Relaxed structures: Fm-3m TiC(100) on P21/c Ba2TiO4(001)

10 cells of TiC(100) on 2 of Ba2TiO4(001), with [011] along [100]; the film is strained by +0.1% and −0.4% in the plane and +0.3% along its normal. The learned potential PET-MAD placed the film on the substrate, for up to three pairs of terminations. DFT then relaxed up to 6 Å on each side of the interface, with the rest of the substrate held and the rest of the film rigid, and the same atoms of each slab alone.

The interface (32 Ba, 60 C, 64 O and 76 Ti atoms), relaxed in r2SCAN+rVV10:
232
Lattice="6.0955 0 0 0 15.3073 0 0 0 46.08" pbc="T T F"
Ba 0.071 3.525 6.622
Ba 0.071 11.179 6.622
O 4.514 1.7 7.029
O 4.514 9.354 7.029
O 1.508 1.336 7.141
O 1.508 8.99 7.141
O 2.599 3.996 7.64
O 2.599 11.65 7.64
O 5.449 5.918 7.706
O 5.449 13.572 7.706
Ti 2.957 2.198 7.761
Ba 2.853 6.546 7.832
Ti 2.957 9.851 7.761
Ba 2.853 14.199 7.832
Ba 5.88 1.068 9.298
O 0.004 3.618 9.303
Ba 5.88 8.722 9.298
O 0.004 11.272 9.303
Ti 5.776 5.392 9.389
Ti 5.776 13.046 9.389
O 3.131 1.499 9.459
O 3.131 9.153 9.459
O 1.185 6.275 9.957
O 1.185 13.928 9.957
O 4.338 5.856 10.42
O 4.338 13.509 10.42
Ba 2.499 3.822 10.685
Ba 2.499 11.476 10.685
Ba 2.732 0.004 11.757
Ba 2.732 7.657 11.757
O 0.939 2.032 11.879
O 0.939 9.686 11.879
O 4.091 2.486 12.384
O 4.091 10.139 12.384
Ti 5.623 1.687 12.971
Ba 5.456 5.032 13.044
Ti 5.623 9.341 12.971
Ba 5.456 12.686 13.044
O 2.043 5.209 13.065
O 5.345 7.57 13.127
O 2.043 12.863 13.065
O 5.345 15.224 13.127
O 2.628 0.083 14.547
O 2.628 7.737 14.547
O 5.93 2.444 14.609
Ba 2.517 2.622 14.63
O 5.93 10.098 14.609
Ba 2.517 10.275 14.63
Ti 2.35 5.966 14.703
Ti 2.35 13.62 14.703
O 3.882 5.168 15.29
O 3.882 12.822 15.29
O 0.938 5.622 15.795
O 0.938 13.275 15.795
Ba 5.24 7.65 15.917
Ba 5.24 15.304 15.917
Ba 5.467 3.823 16.996
Ba 5.467 11.477 16.996
O 3.674 1.795 17.118
O 3.674 9.448 17.118
O 0.73 1.341 17.623
O 0.73 8.995 17.623
Ti 2.262 2.139 18.21
Ti 2.262 9.793 18.21
O 4.778 6.271 18.305
Ba 2.096 6.448 18.284
O 4.778 13.925 18.305
Ba 2.096 14.102 18.284
O 1.984 3.91 18.366
O 1.984 11.564 18.366
O 2.569 1.383 19.848
O 5.362 3.744 19.787
O 2.569 9.036 19.848
O 5.362 11.397 19.787
Ba 5.252 1.205 19.869
Ti 5.085 5.514 19.943
Ba 5.252 8.859 19.869
Ti 5.085 13.168 19.943
O 0.521 6.312 20.529
O 0.521 13.966 20.529
O 3.673 5.859 21.034
O 3.673 13.512 21.034
Ba 1.88 3.83 21.156
Ba 1.88 11.484 21.156
O 0.361 9.624 22.081
Ba 2.123 7.635 22.247
O 0.257 2.016 22.265
Ba 2.046 15.27 22.315
O 3.544 10.266 22.729
O 3.408 2.701 23.017
Ti 5.07 9.415 23.189
Ti 4.947 1.809 23.376
O 4.561 0.035 23.545
O 4.745 7.653 23.472
Ba 4.623 12.648 23.713
O 1.788 12.979 23.915
Ba 4.763 5.154 24.137
O 1.494 5.288 24.172
O 5.453 10.307 24.726
O 1.909 8.075 24.942
O 5.404 2.46 25.012
Ba 1.843 2.756 25.282
Ba 1.748 10.581 25.331
O 1.709 0.163 25.355
Ti 1.62 6.431 25.601
Ti 1.747 13.682 25.623
Ba 4.479 8.26 26.018
Ba 4.937 15.296 26.073
O 0.215 12.946 26.314
O 3.256 12.894 26.31
O 3.194 6.044 26.436
O 0.001 6.311 26.455
Ti 0.141 12.558 28.431
Ti 3.204 12.556 28.443
Ti 0.105 6.349 28.515
C 1.659 10.972 28.513
C 4.706 10.954 28.531
C 1.648 1.797 28.634
C 4.692 1.774 28.636
C 1.637 4.786 28.619
Ti 3.16 6.316 28.555
C 1.661 7.927 28.558
C 1.661 14.095 28.61
C 4.692 4.79 28.662
C 4.698 7.906 28.668
C 4.707 14.088 28.654
Ti 3.156 0.285 28.834
Ti 0.115 3.306 28.776
Ti 3.175 3.302 28.795
Ti 0.137 9.459 28.774
Ti 3.169 9.454 28.795
Ti 0.145 0.287 28.862
C 3.172 0.258 30.847
C 0.123 3.322 30.832
C 3.172 3.319 30.837
Ti 1.642 4.877 30.824
Ti 4.697 4.873 30.826
C 0.128 6.382 30.794
C 3.166 6.378 30.788
Ti 1.647 7.881 30.815
Ti 4.701 7.883 30.819
C 0.133 9.453 30.795
C 3.171 9.454 30.804
Ti 1.653 11.012 30.802
Ti 4.703 11.01 30.802
C 0.132 12.504 30.765
C 3.179 12.504 30.765
Ti 1.656 13.994 30.82
Ti 4.701 13.995 30.819
C 0.132 0.259 30.856
Ti 1.65 1.801 30.9
Ti 4.696 1.795 30.898
Ti 0.127 0.246 33.002
Ti 3.175 0.246 32.998
C 1.65 1.792 32.99
C 4.698 1.79 32.989
Ti 0.125 3.334 32.997
Ti 3.173 3.335 32.999
C 1.649 4.857 32.976
C 4.696 4.857 32.979
Ti 0.125 6.388 32.982
Ti 3.173 6.387 32.982
C 1.651 7.918 32.961
C 4.698 7.918 32.969
Ti 0.127 9.448 32.973
Ti 3.175 9.447 32.973
C 1.651 10.976 32.957
C 4.7 10.975 32.956
Ti 0.129 12.502 32.978
Ti 3.176 12.501 32.979
C 1.652 14.029 32.974
C 4.699 14.029 32.977
Ti 1.65 1.793 35.142
Ti 4.698 1.793 35.142
Ti 1.65 4.854 35.142
Ti 4.698 4.854 35.142
Ti 1.65 7.916 35.142
Ti 4.698 7.916 35.142
Ti 1.65 10.977 35.142
Ti 4.698 10.977 35.142
Ti 1.65 14.039 35.142
Ti 4.698 14.039 35.142
C 0.127 0.259 35.15
C 3.175 0.259 35.15
C 0.127 3.321 35.15
C 3.175 3.321 35.15
C 0.127 6.382 35.15
C 3.175 6.382 35.15
C 0.127 9.444 35.15
C 3.175 9.444 35.15
C 0.127 12.505 35.15
C 3.175 12.505 35.15
Ti 0.126 0.262 37.288
Ti 3.174 0.262 37.288
C 1.649 1.79 37.305
C 4.697 1.79 37.305
Ti 0.126 3.323 37.288
Ti 3.174 3.323 37.288
C 1.649 4.852 37.305
C 4.697 4.852 37.305
Ti 0.126 6.385 37.288
Ti 3.174 6.385 37.288
C 1.649 7.913 37.305
C 4.697 7.913 37.305
Ti 0.126 9.446 37.288
Ti 3.174 9.446 37.288
C 1.649 10.975 37.305
C 4.697 10.975 37.305
Ti 0.126 12.508 37.288
Ti 3.174 12.508 37.288
C 1.649 14.036 37.305
C 4.697 14.036 37.305
Ti 1.65 1.791 39.379
Ti 4.697 1.791 39.379
Ti 1.65 4.853 39.379
Ti 4.697 4.853 39.379
Ti 1.65 7.914 39.379
Ti 4.697 7.914 39.379
Ti 1.65 10.976 39.379
Ti 4.697 10.976 39.379
Ti 1.65 14.037 39.379
Ti 4.697 14.037 39.379
C 0.126 0.26 39.48
C 3.174 0.26 39.48
C 0.126 3.322 39.48
C 3.174 3.322 39.48
C 0.126 6.383 39.48
C 3.174 6.383 39.48
C 0.126 9.444 39.48
C 3.174 9.444 39.48
C 0.126 12.506 39.48
C 3.174 12.506 39.48

The strained slab of Fm-3m TiC(100) alone (60 C and 60 Ti atoms), relaxed in r2SCAN+rVV10:
120
Lattice="6.0955 0 0 0 15.3073 0 0 0 24" pbc="T T F"
C 1.641 1.796 6.566
C 4.689 1.796 6.566
C 1.641 4.857 6.566
C 4.689 4.857 6.566
C 1.641 7.918 6.566
C 4.689 7.918 6.566
C 1.641 10.98 6.566
C 4.689 10.98 6.566
C 1.641 14.041 6.566
C 4.689 14.041 6.566
Ti 0.117 0.265 6.671
Ti 3.165 0.265 6.671
Ti 0.117 3.326 6.671
Ti 3.164 3.326 6.671
Ti 0.117 6.388 6.671
Ti 3.165 6.388 6.671
Ti 0.117 9.449 6.671
Ti 3.165 9.449 6.671
Ti 0.117 12.511 6.671
Ti 3.164 12.51 6.671
C 0.117 0.265 8.747
C 3.165 0.265 8.747
C 0.117 3.326 8.747
C 3.165 3.326 8.747
C 0.117 6.388 8.747
C 3.165 6.388 8.747
C 0.117 9.449 8.747
C 3.165 9.449 8.747
C 0.117 12.511 8.747
C 3.165 12.511 8.747
Ti 1.641 1.796 8.78
Ti 4.689 1.796 8.779
Ti 1.641 4.857 8.779
Ti 4.689 4.857 8.779
Ti 1.641 7.918 8.779
Ti 4.689 7.918 8.779
Ti 1.641 10.98 8.78
Ti 4.689 10.98 8.78
Ti 1.641 14.041 8.78
Ti 4.689 14.041 8.78
Ti 0.117 0.264 10.927
Ti 3.165 0.265 10.927
C 1.641 1.795 10.908
C 4.689 1.795 10.908
Ti 0.117 3.326 10.927
Ti 3.165 3.326 10.927
C 1.641 4.857 10.908
C 4.689 4.857 10.908
Ti 0.117 6.387 10.927
Ti 3.165 6.387 10.926
C 1.641 7.918 10.908
C 4.689 7.918 10.908
Ti 0.117 9.449 10.927
Ti 3.165 9.449 10.927
C 1.641 10.98 10.908
C 4.689 10.98 10.908
Ti 0.117 12.51 10.927
Ti 3.165 12.51 10.927
C 1.641 14.041 10.908
C 4.689 14.041 10.908
C 0.118 0.263 13.087
C 3.165 0.263 13.087
Ti 1.641 1.797 13.08
Ti 4.689 1.797 13.08
C 0.118 3.324 13.087
C 3.165 3.324 13.087
Ti 1.641 4.858 13.08
Ti 4.689 4.858 13.08
C 0.118 6.386 13.087
C 3.165 6.386 13.087
Ti 1.641 7.92 13.08
Ti 4.689 7.92 13.08
C 0.118 9.447 13.087
C 3.165 9.447 13.087
Ti 1.641 10.981 13.08
Ti 4.689 10.981 13.08
C 0.118 12.509 13.087
C 3.165 12.509 13.087
Ti 1.641 14.042 13.08
Ti 4.689 14.042 13.08
Ti 0.117 0.265 15.225
Ti 3.165 0.265 15.225
C 1.64 1.794 15.242
C 4.688 1.794 15.242
Ti 0.117 3.327 15.225
Ti 3.165 3.327 15.225
C 1.64 4.855 15.242
C 4.688 4.855 15.242
Ti 0.117 6.388 15.225
Ti 3.165 6.388 15.225
C 1.64 7.917 15.242
C 4.688 7.917 15.242
Ti 0.117 9.45 15.225
Ti 3.165 9.45 15.225
C 1.64 10.978 15.242
C 4.688 10.978 15.242
Ti 0.117 12.511 15.225
Ti 3.165 12.511 15.225
C 1.64 14.04 15.242
C 4.688 14.04 15.242
Ti 1.64 1.795 17.316
Ti 4.688 1.795 17.316
Ti 1.64 4.856 17.316
Ti 4.688 4.856 17.316
Ti 1.64 7.918 17.316
Ti 4.688 7.918 17.316
Ti 1.64 10.979 17.316
Ti 4.688 10.979 17.316
Ti 1.64 14.041 17.316
Ti 4.688 14.041 17.316
C 0.117 0.264 17.417
C 3.165 0.264 17.417
C 0.117 3.325 17.417
C 3.165 3.325 17.417
C 0.117 6.387 17.417
C 3.165 6.387 17.417
C 0.117 9.448 17.417
C 3.165 9.448 17.417
C 0.117 12.51 17.417
C 3.165 12.51 17.417
